Relaxed structures from a DFT study of HfCl4 adsorbed on bare Ru(10-10)

They can include metastable forms and reference structures, such as a clean host or a free molecule. Learned potentials proposed many of the starting structures, and made any amorphous part.

A slab (Cl4HfRu64), relaxed in rev-vdW-DF2 with the first 32 atoms held:
69
Lattice="10.8452 0 0 -5.4226 8.5487 0 0 0 29.1537" pbc="T T F"
Ru 0 1.069 5.027
Ru 2.711 1.069 5.027
Ru 5.423 1.069 5.027
Ru 8.134 1.069 5.027
Ru -2.711 5.343 5.027
Ru 0 5.343 5.027
Ru 2.711 5.343 5.027
Ru 5.423 5.343 5.027
Ru -1.356 3.206 5.81
Ru 1.356 3.206 5.81
Ru 4.066 3.206 5.81
Ru 6.779 3.206 5.81
Ru -4.066 7.48 5.81
Ru -1.356 7.48 5.81
Ru 1.356 7.48 5.81
Ru 4.066 7.48 5.81
Ru 1.356 1.069 7.375
Ru 4.066 1.069 7.375
Ru 6.779 1.069 7.375
Ru 9.49 1.069 7.375
Ru -1.356 5.343 7.375
Ru 1.356 5.343 7.375
Ru 4.066 5.343 7.375
Ru 6.779 5.343 7.375
Ru 0 3.206 8.157
Ru 2.711 3.206 8.157
Ru 5.423 3.206 8.157
Ru 8.134 3.206 8.157
Ru -2.711 7.48 8.157
Ru 0 7.48 8.157
Ru 2.711 7.48 8.157
Ru 5.423 7.48 8.157
Ru -2.702 5.343 9.727
Ru 5.413 5.343 9.726
Ru -0.001 1.067 9.755
Ru 2.712 1.067 9.756
Ru 5.422 1.071 9.755
Ru 8.135 1.071 9.755
Ru 0 5.343 9.762
Ru 2.711 5.343 9.762
Ru -1.362 3.205 10.533
Ru 1.356 3.197 10.546
Ru 4.073 3.205 10.533
Ru 6.778 3.214 10.532
Ru -4.067 7.473 10.532
Ru -1.362 7.481 10.533
Ru 1.356 7.49 10.546
Ru 4.073 7.481 10.533
Ru 6.778 5.343 11.998
Ru 1.356 1.032 12.076
Ru 4.067 1.069 12.072
Ru 6.778 1.105 12.076
Ru 9.49 1.069 12.072
Ru -1.34 5.343 12.052
Ru 1.356 5.343 12.071
Ru 4.051 5.343 12.052
Ru 0.011 3.2 12.751
Ru 2.7 3.2 12.751
Ru 5.396 3.208 12.827
Ru 8.161 3.208 12.827
Ru -2.684 7.478 12.827
Ru 0.012 7.486 12.751
Ru 2.7 7.486 12.751
Ru 5.396 7.478 12.827
Hf 6.778 5.343 14.573
Cl 5.067 3.604 15.208
Cl 8.489 3.604 15.208
Cl -2.356 7.083 15.208
Cl 5.067 7.083 15.208

A slab (Cl4HfRu64), relaxed in vdW-DF2 with the first 32 atoms held:
69
Lattice="11.1785 0 0 -5.5893 8.8114 0 0 0 30.0498" pbc="T T F"
Ru 0 1.101 5.181
Ru 2.795 1.101 5.181
Ru 5.589 1.101 5.181
Ru 8.384 1.101 5.181
Ru -2.795 5.507 5.181
Ru 0 5.507 5.181
Ru 2.795 5.507 5.181
Ru 5.589 5.507 5.181
Ru -1.398 3.304 5.988
Ru 1.398 3.304 5.988
Ru 4.191 3.304 5.988
Ru 6.987 3.304 5.988
Ru -4.191 7.71 5.988
Ru -1.398 7.71 5.988
Ru 1.398 7.71 5.988
Ru 4.191 7.71 5.988
Ru 1.398 1.101 7.602
Ru 4.191 1.101 7.602
Ru 6.987 1.101 7.602
Ru 9.782 1.101 7.602
Ru -1.398 5.507 7.602
Ru 1.398 5.507 7.602
Ru 4.191 5.507 7.602
Ru 6.987 5.507 7.602
Ru 0 3.304 8.408
Ru 2.795 3.304 8.408
Ru 5.589 3.304 8.408
Ru 8.384 3.304 8.408
Ru -2.795 7.71 8.408
Ru 0 7.71 8.408
Ru 2.795 7.71 8.408
Ru 5.589 7.71 8.408
Ru -2.788 5.508 10.031
Ru 5.582 5.508 10.031
Ru 0 1.098 10.056
Ru 2.794 1.098 10.056
Ru 5.59 1.106 10.056
Ru 8.383 1.106 10.056
Ru -0.002 5.508 10.061
Ru 2.796 5.508 10.061
Ru -1.405 3.304 10.854
Ru 1.397 3.296 10.865
Ru 4.199 3.304 10.854
Ru 6.987 3.321 10.873
Ru -4.192 7.695 10.873
Ru -1.404 7.713 10.854
Ru 1.397 7.721 10.865
Ru 4.199 7.713 10.854
Ru 4.192 1.104 12.448
Ru 9.781 1.104 12.448
Ru -1.377 5.509 12.421
Ru 1.397 5.508 12.446
Ru 4.171 5.509 12.421
Ru 6.987 5.508 12.421
Ru 1.397 1.064 12.452
Ru 6.987 1.143 12.452
Ru 0.02 3.298 13.134
Ru 2.775 3.298 13.134
Ru 0.02 7.718 13.134
Ru 2.775 7.718 13.134
Ru 5.551 3.297 13.221
Ru 8.422 3.297 13.221
Ru -2.757 7.719 13.219
Ru 5.551 7.719 13.219
Hf 6.987 5.525 15.072
Cl 5.258 3.76 15.717
Cl 8.715 3.76 15.717
Cl -2.462 7.29 15.718
Cl 5.257 7.29 15.718
